Relaxed structures from a DFT study of Si(CH3)(OH) adsorbed on Ru(0001)

They can include metastable forms and reference structures, such as a clean host or a free molecule. Learned potentials proposed many of the starting structures, and made any amorphous part.

A slab (CH4ORu64Si), relaxed in rev-vdW-DF2 with the first 32 atoms held:
71
Lattice="10.8425 0 0 -5.4212 9.3898 0 0 0 25" pbc="T T F"
Ru 0 1.565 6
Ru 2.711 1.565 6
Ru 5.421 1.565 6
Ru 8.132 1.565 6
Ru -1.355 3.912 6
Ru 1.355 3.912 6
Ru 4.066 3.912 6
Ru 6.777 3.912 6
Ru -2.711 6.26 6
Ru 0 6.26 6
Ru 2.711 6.26 6
Ru 5.421 6.26 6
Ru -4.066 8.607 6
Ru -1.355 8.607 6
Ru 1.355 8.607 6
Ru 4.066 8.607 6
Ru 1.355 0.783 8.138
Ru 4.066 0.783 8.138
Ru 6.777 0.783 8.138
Ru 9.487 0.783 8.138
Ru 0 3.13 8.138
Ru 2.711 3.13 8.138
Ru 5.421 3.13 8.138
Ru 8.132 3.13 8.138
Ru -1.355 5.477 8.138
Ru 1.355 5.477 8.138
Ru 4.066 5.477 8.138
Ru 6.777 5.477 8.138
Ru -2.711 7.825 8.138
Ru 0 7.825 8.138
Ru 2.711 7.825 8.138
Ru 5.421 7.825 8.138
Ru 4.07 3.911 10.245
Ru 1.358 8.6 10.245
Ru 0.012 1.56 10.274
Ru 2.715 1.562 10.279
Ru 5.434 1.565 10.274
Ru 8.137 1.57 10.254
Ru -1.34 3.912 10.273
Ru 1.358 3.908 10.276
Ru 6.79 3.906 10.254
Ru -2.705 6.26 10.273
Ru 0.005 6.254 10.272
Ru 2.716 6.254 10.272
Ru 5.426 6.254 10.266
Ru -4.058 8.605 10.266
Ru -1.348 8.601 10.277
Ru 4.07 8.603 10.267
Ru 1.338 0.779 12.331
Ru 9.484 0.777 12.331
Ru 0.005 3.122 12.335
Ru 2.698 3.144 12.327
Ru 8.148 3.134 12.332
Ru -1.354 5.482 12.334
Ru 1.362 5.481 12.333
Ru 4.075 5.468 12.331
Ru 6.775 5.474 12.332
Ru -2.717 7.805 12.33
Ru 0.008 7.797 12.327
Ru 2.708 7.835 12.331
Ru 5.422 7.824 12.331
Ru 6.83 0.744 12.374
Ru 4.037 0.765 12.369
Ru 5.417 3.187 12.376
Si 5.797 1.79 14.263
O 4.272 0.983 14.594
H 4.313 0.107 15.024
H 7.477 2.679 15.846
C 6.526 2.14 15.956
H 6.713 1.199 16.497
H 5.829 2.755 16.545

A slab (CH4ORu64Si), relaxed in rev-vdW-DF2 with the first 32 atoms held:
71
Lattice="10.8425 0 0 -5.4212 9.3898 0 0 0 25" pbc="T T F"
Ru 0 1.565 6
Ru 2.711 1.565 6
Ru 5.421 1.565 6
Ru 8.132 1.565 6
Ru -1.355 3.912 6
Ru 1.355 3.912 6
Ru 4.066 3.912 6
Ru 6.777 3.912 6
Ru -2.711 6.26 6
Ru 0 6.26 6
Ru 2.711 6.26 6
Ru 5.421 6.26 6
Ru -4.066 8.607 6
Ru -1.355 8.607 6
Ru 1.355 8.607 6
Ru 4.066 8.607 6
Ru 1.355 0.783 8.138
Ru 4.066 0.783 8.138
Ru 6.777 0.783 8.138
Ru 9.487 0.783 8.138
Ru 0 3.13 8.138
Ru 2.711 3.13 8.138
Ru 5.421 3.13 8.138
Ru 8.132 3.13 8.138
Ru -1.355 5.477 8.138
Ru 1.355 5.477 8.138
Ru 4.066 5.477 8.138
Ru 6.777 5.477 8.138
Ru -2.711 7.825 8.138
Ru 0 7.825 8.138
Ru 2.711 7.825 8.138
Ru 5.421 7.825 8.138
Ru 1.365 3.907 10.249
Ru 4.076 8.601 10.249
Ru -0.001 1.565 10.285
Ru 2.718 1.565 10.281
Ru 5.424 1.559 10.272
Ru 8.139 1.566 10.251
Ru -1.352 3.906 10.251
Ru 4.078 3.908 10.276
Ru 6.774 3.914 10.272
Ru -2.704 6.261 10.272
Ru 0.009 6.254 10.266
Ru 2.719 6.255 10.268
Ru 5.431 6.252 10.276
Ru -4.062 8.601 10.281
Ru -1.351 8.605 10.264
Ru 1.365 8.602 10.266
Ru 4.097 0.78 12.327
Ru 6.786 0.78 12.33
Ru 5.424 3.12 12.335
Ru 8.123 3.135 12.327
Ru 2.731 3.151 12.329
Ru -1.349 5.47 12.33
Ru 1.354 5.465 12.331
Ru 4.067 5.477 12.332
Ru 6.787 5.48 12.335
Ru -2.693 7.8 12.327
Ru 0 7.825 12.329
Ru 2.72 7.832 12.331
Ru 5.413 7.797 12.33
Ru 9.444 0.741 12.372
Ru 1.388 0.764 12.396
Ru 0.014 3.188 12.373
Si -0.277 1.724 14.261
H 2.029 0.397 14.361
C 1.234 0.856 15.019
H 8.946 2.65 15.516
H 0.87 0.021 15.637
H 1.774 1.592 15.634
O -1.06 2.171 15.655

A slab (CH4ORu64Si), relaxed in rev-vdW-DF2 with the first 32 atoms held:
71
Lattice="10.8425 0 0 -5.4212 9.3898 0 0 0 25" pbc="T T F"
Ru 0 1.565 6
Ru 2.711 1.565 6
Ru 5.421 1.565 6
Ru 8.132 1.565 6
Ru -1.355 3.912 6
Ru 1.355 3.912 6
Ru 4.066 3.912 6
Ru 6.777 3.912 6
Ru -2.711 6.26 6
Ru 0 6.26 6
Ru 2.711 6.26 6
Ru 5.421 6.26 6
Ru -4.066 8.607 6
Ru -1.355 8.607 6
Ru 1.355 8.607 6
Ru 4.066 8.607 6
Ru 1.355 0.783 8.138
Ru 4.066 0.783 8.138
Ru 6.777 0.783 8.138
Ru 9.487 0.783 8.138
Ru 0 3.13 8.138
Ru 2.711 3.13 8.138
Ru 5.421 3.13 8.138
Ru 8.132 3.13 8.138
Ru -1.355 5.477 8.138
Ru 1.355 5.477 8.138
Ru 4.066 5.477 8.138
Ru 6.777 5.477 8.138
Ru -2.711 7.825 8.138
Ru 0 7.825 8.138
Ru 2.711 7.825 8.138
Ru 5.421 7.825 8.138
Ru 1.361 3.908 10.247
Ru -1.353 8.601 10.25
Ru 0.005 1.564 10.28
Ru 2.723 1.564 10.284
Ru 5.426 1.569 10.253
Ru 8.145 1.56 10.273
Ru -1.353 3.909 10.276
Ru 4.077 3.906 10.254
Ru 6.792 3.913 10.272
Ru -2.705 6.255 10.273
Ru 0.006 6.254 10.271
Ru 2.715 6.255 10.265
Ru 5.427 6.26 10.272
Ru -4.057 8.602 10.28
Ru 1.359 8.602 10.266
Ru 4.075 8.605 10.265
Ru 6.772 0.779 12.329
Ru 9.463 0.782 12.327
Ru -0.012 3.148 12.328
Ru 5.44 3.137 12.326
Ru 8.136 3.12 12.336
Ru -1.348 5.479 12.332
Ru 1.365 5.464 12.331
Ru 4.063 5.472 12.329
Ru 6.776 5.481 12.334
Ru -2.698 7.797 12.329
Ru -0.002 7.835 12.331
Ru 2.713 7.825 12.329
Ru 5.411 7.796 12.327
Ru 4.118 0.74 12.372
Ru 1.327 0.764 12.397
Ru 2.704 3.19 12.376
Si 3 1.725 14.26
H 0.697 0.393 14.361
C 1.489 0.858 15.019
H 4.623 2.644 15.517
H 1.855 0.026 15.64
H 0.944 1.593 15.631
O 3.787 2.167 15.655

A slab (CH4ORu64Si), relaxed in rev-vdW-DF2 with the first 32 atoms held:
71
Lattice="10.8425 0 0 -5.4212 9.3898 0 0 0 25" pbc="T T F"
Ru 0 1.565 6
Ru 2.711 1.565 6
Ru 5.421 1.565 6
Ru 8.132 1.565 6
Ru -1.355 3.912 6
Ru 1.355 3.912 6
Ru 4.066 3.912 6
Ru 6.777 3.912 6
Ru -2.711 6.26 6
Ru 0 6.26 6
Ru 2.711 6.26 6
Ru 5.421 6.26 6
Ru -4.066 8.607 6
Ru -1.355 8.607 6
Ru 1.355 8.607 6
Ru 4.066 8.607 6
Ru 1.355 0.783 8.138
Ru 4.066 0.783 8.138
Ru 6.777 0.783 8.138
Ru 9.487 0.783 8.138
Ru 0 3.13 8.138
Ru 2.711 3.13 8.138
Ru 5.421 3.13 8.138
Ru 8.132 3.13 8.138
Ru -1.355 5.477 8.138
Ru 1.355 5.477 8.138
Ru 4.066 5.477 8.138
Ru 6.777 5.477 8.138
Ru -2.711 7.825 8.138
Ru 0 7.825 8.138
Ru 2.711 7.825 8.138
Ru 5.421 7.825 8.138
Ru 1.356 3.9 10.235
Ru 4.077 8.613 10.235
Ru 0.008 1.561 10.268
Ru 2.722 1.557 10.275
Ru 5.429 1.561 10.268
Ru 8.137 1.558 10.272
Ru -1.347 3.912 10.272
Ru 4.069 3.908 10.268
Ru 6.779 3.911 10.267
Ru -2.704 6.256 10.268
Ru 0.007 6.256 10.272
Ru 2.714 6.258 10.266
Ru 5.427 6.259 10.268
Ru -4.053 8.602 10.275
Ru -1.357 8.608 10.279
Ru 1.362 8.603 10.273
Ru 1.36 0.78 12.332
Ru 4.056 0.809 12.329
Ru 6.79 0.805 12.334
Ru 9.485 0.781 12.33
Ru 0 3.133 12.33
Ru 2.715 3.136 12.325
Ru 5.419 3.129 12.334
Ru 8.129 3.132 12.327
Ru -1.368 5.455 12.334
Ru 4.079 5.47 12.333
Ru 6.776 5.48 12.334
Ru -2.739 7.82 12.329
Ru 5.418 7.818 12.325
Ru 1.355 5.451 12.367
Ru -0.02 7.836 12.387
Ru 2.733 7.838 12.368
Si 1.661 6.866 14.3
H -0.611 8.178 14.423
C 0.171 7.725 15.094
H 3.315 5.91 15.489
O 2.485 6.389 15.659
H -0.371 6.993 15.713
H 0.534 8.56 15.714

A slab (CH4ORu64Si), relaxed in rev-vdW-DF2 with the first 32 atoms held:
71
Lattice="10.8425 0 0 -5.4212 9.3898 0 0 0 25" pbc="T T F"
Ru 0 1.565 6
Ru 2.711 1.565 6
Ru 5.421 1.565 6
Ru 8.132 1.565 6
Ru -1.355 3.912 6
Ru 1.355 3.912 6
Ru 4.066 3.912 6
Ru 6.777 3.912 6
Ru -2.711 6.26 6
Ru 0 6.26 6
Ru 2.711 6.26 6
Ru 5.421 6.26 6
Ru -4.066 8.607 6
Ru -1.355 8.607 6
Ru 1.355 8.607 6
Ru 4.066 8.607 6
Ru 1.355 0.783 8.138
Ru 4.066 0.783 8.138
Ru 6.777 0.783 8.138
Ru 9.487 0.783 8.138
Ru 0 3.13 8.138
Ru 2.711 3.13 8.138
Ru 5.421 3.13 8.138
Ru 8.132 3.13 8.138
Ru -1.355 5.477 8.138
Ru 1.355 5.477 8.138
Ru 4.066 5.477 8.138
Ru 6.777 5.477 8.138
Ru -2.711 7.825 8.138
Ru 0 7.825 8.138
Ru 2.711 7.825 8.138
Ru 5.421 7.825 8.138
Ru 4.068 3.919 10.234
Ru 1.365 8.596 10.236
Ru 0.008 1.562 10.268
Ru 2.719 1.563 10.268
Ru 5.431 1.563 10.267
Ru 8.137 1.562 10.271
Ru -1.341 3.912 10.28
Ru 1.356 3.907 10.275
Ru 6.782 3.908 10.273
Ru -2.704 6.255 10.267
Ru 0.003 6.253 10.273
Ru 2.719 6.255 10.272
Ru 5.429 6.252 10.271
Ru -4.057 8.606 10.268
Ru -1.344 8.604 10.268
Ru 4.07 8.607 10.271
Ru 1.359 0.787 12.334
Ru 4.058 0.775 12.333
Ru 9.506 0.76 12.332
Ru 0.033 3.125 12.33
Ru 2.717 3.122 12.327
Ru -1.339 5.505 12.33
Ru 1.359 5.476 12.331
Ru 4.077 5.476 12.33
Ru 6.771 5.498 12.333
Ru -2.704 7.823 12.333
Ru 0.001 7.828 12.328
Ru 2.716 7.832 12.329
Ru 5.425 7.827 12.329
Ru 6.788 0.756 12.37
Ru 5.406 3.145 12.367
Ru 8.157 3.141 12.385
Si 6.46 2.162 14.305
H 8.729 3.462 14.439
C 7.947 3.011 15.112
H 4.787 1.213 15.475
O 5.619 1.684 15.654
H 8.487 2.275 15.728
H 7.586 3.845 15.734
